Relaxed structures: InAs0.875Sb0.125/AlSb on InAs0.875Sb0.125(001)

Each layer is strained to the substrate's lattice, and an alloy is one quasirandom cell.

A superlattice of the two layers (Al24As21In24Sb27), relaxed in r2SCAN:
96
Lattice="8.6847 0 0 0 8.6847 0 0 0 36.9796" pbc="T T T"
In 0.098 4.347 0.707
In 4.238 4.338 0.714
In 4.342 0 0.809
In 0.005 8.682 0.804
As 2.168 4.347 2.331
Sb 6.511 4.348 2.306
As 2.174 8.681 2.328
As 6.514 8.683 2.328
In 2.179 2.167 3.846
In 6.505 2.092 3.92
In 2.173 6.519 3.862
In 6.51 6.598 3.936
As 0.017 2.158 5.37
As 4.325 2.158 5.41
As 0.017 6.528 5.411
As 4.325 6.528 5.418
In 0.012 0.023 6.906
In 4.331 0.003 6.941
In 0 4.321 6.886
In 4.343 4.341 6.921
As 2.154 0.023 8.423
As 6.531 0.021 8.426
As 2.154 4.321 8.423
As 6.532 4.321 8.424
In 2.087 6.526 9.882
In 6.604 6.512 9.906
In 2.167 2.158 9.967
In 6.518 2.172 9.988
As 4.328 2.145 11.498
As 0.014 2.155 11.5
As 0.018 6.535 11.5
Sb 4.332 6.528 11.507
In 0.084 4.342 12.979
In 0.006 0.008 13.063
In 4.244 4.241 13.071
In 4.343 0.087 13.153
As 2.15 0.019 14.629
As 6.539 0.023 14.632
As 2.139 4.324 14.636
Sb 6.532 4.328 14.632
In 2.169 6.52 16.135
In 2.144 2.166 16.172
In 6.513 6.606 16.219
In 6.538 2.087 16.259
As 4.319 2.155 17.72
As 0.021 6.532 17.719
As 4.319 6.532 17.713
As 0.023 2.154 17.769
Al 4.318 0 19.02
Al 4.339 4.344 18.988
Al 0.003 4.352 19.005
Al 0.024 8.675 19.038
Sb 2.175 4.347 20.543
Sb 6.508 4.346 20.535
Sb 6.508 8.681 20.54
Sb 2.176 8.681 20.587
Al 2.172 2.18 22.098
Al 6.512 2.172 22.081
Al 2.175 6.505 22.106
Al 6.509 6.513 22.088
Sb 4.346 2.174 23.639
Sb 8.68 2.174 23.636
Sb 4.346 6.51 23.646
Sb 8.68 6.51 23.639
Al 4.343 0.001 25.185
Al 8.683 0.001 25.182
Al 4.345 4.341 25.189
Al 8.682 4.341 25.186
Sb 2.17 0 26.731
Sb 6.514 0 26.732
Sb 2.17 4.341 26.731
Sb 6.514 4.341 26.732
Al 2.171 2.172 28.279
Al 6.514 2.173 28.276
Al 2.171 6.512 28.278
Al 6.514 6.511 28.275
Sb 4.345 2.175 29.822
Sb 8.682 2.175 29.825
Sb 4.345 6.509 29.822
Sb 8.682 6.509 29.822
Al 4.352 0 31.36
Al 0 4.343 31.378
Al 4.343 4.342 31.377
Al 8.675 8.683 31.361
Sb 2.172 4.343 32.927
Sb 6.514 4.343 32.931
Sb 2.172 8.682 32.879
Sb 6.513 8.683 32.924
Al 2.171 2.146 34.444
Al 6.514 2.169 34.479
Al 2.18 6.538 34.45
Al 6.506 6.514 34.485
Sb 0.018 2.145 35.99
Sb 4.325 2.142 35.986
Sb 0.018 6.542 35.983
Sb 4.325 6.538 35.999
